Relaxed structures: Pbam PbZrO3(011) on Pnma GeSe(100)

1 cell of PbZrO3(011) on 5 of GeSe(100), with [100] along [011]; the film is strained by +1.9% and +0.4% in the plane and −0.8% along its normal. The learned potential PET-MAD placed the film on the substrate, for up to three pairs of terminations. DFT then relaxed up to 6 Å on each side of the interface, with the rest of the substrate held and the rest of the film rigid, and the same atoms of each slab alone.

The interface (50 Ge, 72 O, 24 Pb, 50 Se and 24 Zr atoms), relaxed in r2SCAN+rVV10:
220
Lattice="3.7854 4.5711 0 -11.3563 9.1422 0 0 0 60.48" pbc="T T F"
Ge -0.952 2.819 6.564
Ge -8.523 7.391 6.564
Ge -4.738 7.391 6.564
Ge -0.952 7.391 6.564
Ge -8.523 11.962 6.564
Se -2.842 4.536 6.776
Se 0.943 4.536 6.776
Se -10.413 9.107 6.776
Se -6.628 9.107 6.776
Se -2.842 9.107 6.776
Se -0.948 2.262 9.037
Se -4.734 6.833 9.037
Se -0.948 6.833 9.037
Se -8.519 11.404 9.037
Se -4.734 11.404 9.037
Ge -2.842 5.123 9.253
Ge 0.944 5.123 9.253
Ge -10.412 9.694 9.253
Ge -6.627 9.694 9.253
Ge -2.842 9.694 9.253
Ge -4.732 4.04 12.081
Ge -0.946 4.04 12.081
Ge 2.839 4.04 12.081
Ge -8.517 8.611 12.081
Ge -4.732 8.611 12.081
Se -2.839 2.337 12.348
Se 0.946 2.337 12.348
Se -6.625 6.908 12.348
Se -2.839 6.908 12.348
Se -6.625 11.479 12.348
Se -4.732 4.623 14.577
Se -0.946 4.623 14.577
Se 2.839 4.623 14.577
Se -8.517 9.194 14.577
Se -4.732 9.194 14.577
Ge 0.946 1.754 14.845
Ge -6.625 6.325 14.845
Ge -2.839 6.325 14.845
Ge 0.946 6.325 14.845
Ge -6.625 10.896 14.845
Ge -0.946 2.817 17.533
Ge -8.517 7.388 17.533
Ge -4.732 7.388 17.533
Ge -0.946 7.388 17.533
Ge -8.517 11.959 17.533
Se -2.839 4.519 17.8
Se 0.946 4.519 17.8
Se -10.41 9.091 17.8
Se -6.625 9.091 17.8
Se -2.839 9.091 17.8
Se -0.946 2.234 20.029
Se -4.732 6.805 20.029
Se -0.946 6.805 20.029
Se -8.517 11.376 20.029
Se -4.732 11.376 20.029
Ge -2.839 5.102 20.297
Ge 0.946 5.103 20.297
Ge -10.41 9.674 20.297
Ge -6.625 9.674 20.297
Ge -2.839 9.674 20.297
Ge -4.732 4.04 22.985
Ge -0.946 4.04 22.985
Ge 2.839 4.04 22.985
Ge -8.517 8.611 22.985
Ge -4.732 8.611 22.985
Se -2.839 2.337 23.253
Se 0.946 2.337 23.253
Se -6.625 6.908 23.253
Se -2.839 6.908 23.253
Se -6.625 11.479 23.253
Se -4.732 4.623 25.481
Se -0.946 4.623 25.481
Se 2.839 4.623 25.481
Se -8.517 9.194 25.481
Se -4.732 9.194 25.481
Ge 0.946 1.754 25.749
Ge -6.625 6.325 25.749
Ge -2.839 6.325 25.749
Ge 0.946 6.325 25.749
Ge -6.625 10.896 25.749
Ge -8.487 12.585 28.012
Ge -4.882 7.727 28.31
Ge -8.689 7.663 28.507
Se -6.744 9.305 28.455
Se 0.993 4.924 28.712
Ge -0.996 7.638 28.723
Se -10.442 9.424 28.815
Se -2.894 9.359 28.801
Se -2.838 4.694 28.87
Ge -0.701 3.082 28.987
Se -4.849 7.037 30.971
Se -8.638 7.089 31.099
Ge -3.005 10.025 31.239
Ge -3.026 5.194 31.303
Ge -6.666 9.703 31.333
Se -1.151 7.026 31.428
Se -0.795 3.052 31.598
Ge 1.11 5.757 31.663
Se -8.326 11.488 32.225
Ge 0.744 1.001 32.265
O -6.068 9.389 33.143
O 0.84 6.022 33.576
Pb -4.266 8.184 33.647
O 0.178 1.135 34.067
Pb 2.036 4.22 34.364
Zr -0.999 6.398 34.366
Zr -6.779 10.722 34.503
O -5.656 6.612 34.56
O -2.794 5.601 34.753
O -1.011 8.113 35.203
O -6.414 12.486 35.361
O -8.353 10.191 35.486
O -5.248 9.92 35.688
Zr -4.667 5.505 35.835
Pb -1.829 3.457 35.913
Pb -7.558 7.353 35.946
Zr -10.354 10.025 35.944
O -0.305 5.289 35.981
O 2.774 4.924 36.546
O 0.682 2.746 36.724
O -6.417 5.296 37.032
O -4.249 7.272 37.016
O -3.197 4.702 37.368
Zr 1.018 4.692 37.59
Zr -4.7 9.204 37.583
Pb -2.045 6.836 37.69
Pb -7.278 11.797 37.713
O -9.793 9.267 37.848
O -6.637 8.86 38.233
O -4.887 11.266 38.172
O 1.079 6.561 38.479
O -0.718 4.198 38.757
O 2.058 3.658 39.077
Pb -5.742 5.949 39.237
Zr -8.415 8.553 39.242
Pb 0.218 1.908 39.27
Zr -2.821 3.882 39.263
O -3.758 8.909 39.462
O -2.734 6.011 39.812
O -4.768 3.852 39.963
O -6.513 12.411 40.229
O -8.561 10.256 40.38
O -7.525 7.361 40.736
Pb -0.126 5.204 40.918
Zr -8.455 12.378 40.932
Zr -2.864 7.712 40.952
Pb -5.524 10.312 40.954
O -1.998 3.495 41.143
O 0.79 2.975 41.465
O 2.775 5.164 41.625
O -4.642 7.335 41.91
O -2.642 9.541 42.07
O -1.549 6.952 42.394
Zr -0.981 2.398 42.598
Pb -3.997 4.477 42.601
Zr -6.564 7.061 42.585
Pb -9.241 9.473 42.585
O -7.978 11.536 42.803
O -4.879 11.105 43.166
O -6.951 8.95 43.303
O -0.645 4.34 43.577
O -2.707 2.187 43.711
O 0.39 1.751 44.071
Pb 1.656 3.81 44.289
Zr -1.021 6.231 44.286
Pb -3.586 8.811 44.273
Zr -6.606 10.891 44.273
O -6.038 6.344 44.481
O -1.167 8.328 44.799
O -2.944 5.958 44.965
O -6.585 12.697 45.25
O -8.38 10.325 45.414
O -5.596 9.794 45.734
Pb -2.05 2.977 45.915
Zr -4.723 5.581 45.92
Pb -7.446 8.078 45.948
Zr -10.485 10.053 45.941
O -0.066 5.936 46.141
O 0.958 3.039 46.49
O -1.076 0.88 46.641
O -2.821 9.439 46.907
O -4.869 7.284 47.059
O -3.833 4.389 47.415
Zr 0.828 4.74 47.631
Pb -1.832 7.34 47.632
Zr -4.763 9.405 47.61
Pb -7.791 11.373 47.596
O -9.662 9.665 47.822
O -6.877 9.067 48.04
O -4.954 11.306 48.416
O -0.94 4.457 48.648
O 1.121 6.603 48.637
O 2.195 4.034 49.105
Pb -5.492 6.484 49.147
Pb -0.208 1.36 49.163
Zr -2.906 4.049 49.241
Zr -8.601 8.604 49.292
O -4.253 8.506 49.44
O -3.341 5.941 49.859
O -1.109 7.852 49.864
O -8.088 10.611 49.985
O -10.288 8.545 50.409
Pb -0.192 5.876 50.818
O -7.237 8.038 50.778
Pb -6.069 10.223 50.991
Zr -3.025 7.774 51.077
Zr -8.575 12.4 51.06
O -2.304 3.425 51.195
O 0.916 2.781 51.608
O -2.698 9.637 51.771
O 2.583 5.152 51.901
O -4.69 7.523 52.248
Zr -0.896 2.498 52.307
O -1.923 6.49 52.252
Zr -6.581 6.931 52.309
O -7.35 11.595 52.49
Pb -3.061 4.808 53.139
Pb -9.743 8.652 53.068
O -8.048 7.377 53.51
O -1.434 3.475 53.872

The strained slab of Pbam PbZrO3(011) alone (72 O, 24 Pb and 24 Zr atoms), relaxed in r2SCAN+rVV10:
120
Lattice="3.7854 4.5711 0 -11.3563 9.1422 0 0 0 34.56" pbc="T T F"
O -6.164 9.829 6.85
O 0.477 5.949 7.249
Pb -4.523 8.516 7.595
Pb 2.166 4.656 7.691
O -0.228 1.739 8.228
Zr -1.017 6.385 8.411
Zr -6.696 10.817 8.403
O -2.904 5.775 8.48
O -5.665 6.831 8.467
O -6.396 12.737 8.819
O -1.135 8.242 8.971
O -8.497 10.523 9.119
O -5.289 9.885 9.514
Zr -4.581 5.54 9.64
Pb -1.536 3.084 9.744
Zr -10.37 10.064 9.651
O -0.365 5.275 9.943
Pb -7.409 7.451 9.915
O 2.666 4.787 10.261
O 0.5 2.702 10.743
O -6.488 5.459 10.85
O -4.261 7.372 10.861
O -3.345 4.806 11.274
Zr 1.009 4.71 11.425
Zr -4.687 9.264 11.475
Pb -2.102 6.821 11.568
O -9.808 9.284 11.608
Pb -7.374 11.94 11.561
O -6.666 8.85 12.044
O -4.941 11.289 12.063
O 1.158 6.581 12.299
O -0.718 4.256 12.668
O 2.109 3.661 12.889
Pb 0.201 1.937 13.113
Zr -2.838 3.912 13.107
Pb -5.759 5.978 13.081
Zr -8.432 8.582 13.086
O -3.775 8.938 13.306
O -2.752 6.04 13.656
O -4.785 3.881 13.807
O -6.53 12.44 14.073
O -8.578 10.285 14.224
O -7.542 7.39 14.58
Pb -0.144 5.233 14.762
Zr -2.881 7.742 14.796
Pb -5.541 10.341 14.798
Zr -8.472 12.407 14.776
O -2.015 3.525 14.987
O 0.773 3.004 15.309
O 2.757 5.193 15.469
O -4.66 7.364 15.753
O -2.66 9.57 15.914
O -1.566 6.981 16.238
Zr -0.998 2.427 16.442
Pb -4.014 4.506 16.444
Zr -6.581 7.09 16.429
Pb -9.258 9.502 16.429
O -7.996 11.565 16.647
O -4.896 11.134 17.01
O -6.968 8.979 17.147
O -0.662 4.369 17.421
O -2.724 2.216 17.555
O 0.373 1.78 17.914
Pb 1.639 3.839 18.133
Zr -1.039 6.26 18.13
Pb -3.603 8.84 18.116
Zr -6.623 10.921 18.117
O -6.055 6.373 18.324
O -1.184 8.357 18.643
O -2.961 5.987 18.809
O -6.602 12.726 19.094
O -8.397 10.354 19.258
O -5.614 9.823 19.578
Pb -2.067 3.006 19.759
Zr -4.74 5.61 19.764
Pb -7.463 8.107 19.792
Zr -10.502 10.082 19.785
O -0.083 5.966 19.985
O 0.94 3.068 20.334
O -1.093 0.909 20.485
O -2.838 9.468 20.751
O -4.886 7.313 20.902
O -3.85 4.418 21.258
Pb -7.808 11.403 21.44
Zr 0.811 4.769 21.474
Pb -1.849 7.369 21.476
Zr -4.78 9.434 21.454
O -9.679 9.695 21.666
O -6.895 9.096 21.884
O -4.971 11.335 22.26
O -0.957 4.486 22.492
O 1.104 6.632 22.481
O 2.178 4.063 22.949
Pb -0.225 1.389 23.006
Pb -5.509 6.513 22.991
Zr -2.924 4.078 23.085
Zr -8.618 8.633 23.136
O -4.27 8.535 23.283
O -3.359 5.97 23.703
O -1.126 7.881 23.708
O -8.105 10.64 23.829
O -10.306 8.574 24.253
O -7.254 8.067 24.621
Pb -0.21 5.905 24.662
Pb -6.086 10.252 24.834
Zr -3.043 7.803 24.921
Zr -8.592 12.429 24.904
O -2.321 3.454 25.039
O 0.899 2.81 25.452
O -2.715 9.666 25.615
O 2.566 5.181 25.745
O -1.941 6.519 26.096
O -4.708 7.552 26.092
Zr -0.913 2.527 26.15
Zr -6.598 6.96 26.153
O -7.367 11.624 26.333
Pb -9.76 8.681 26.912
Pb -3.079 4.838 26.983
O -8.065 7.406 27.354
O -1.451 3.504 27.716
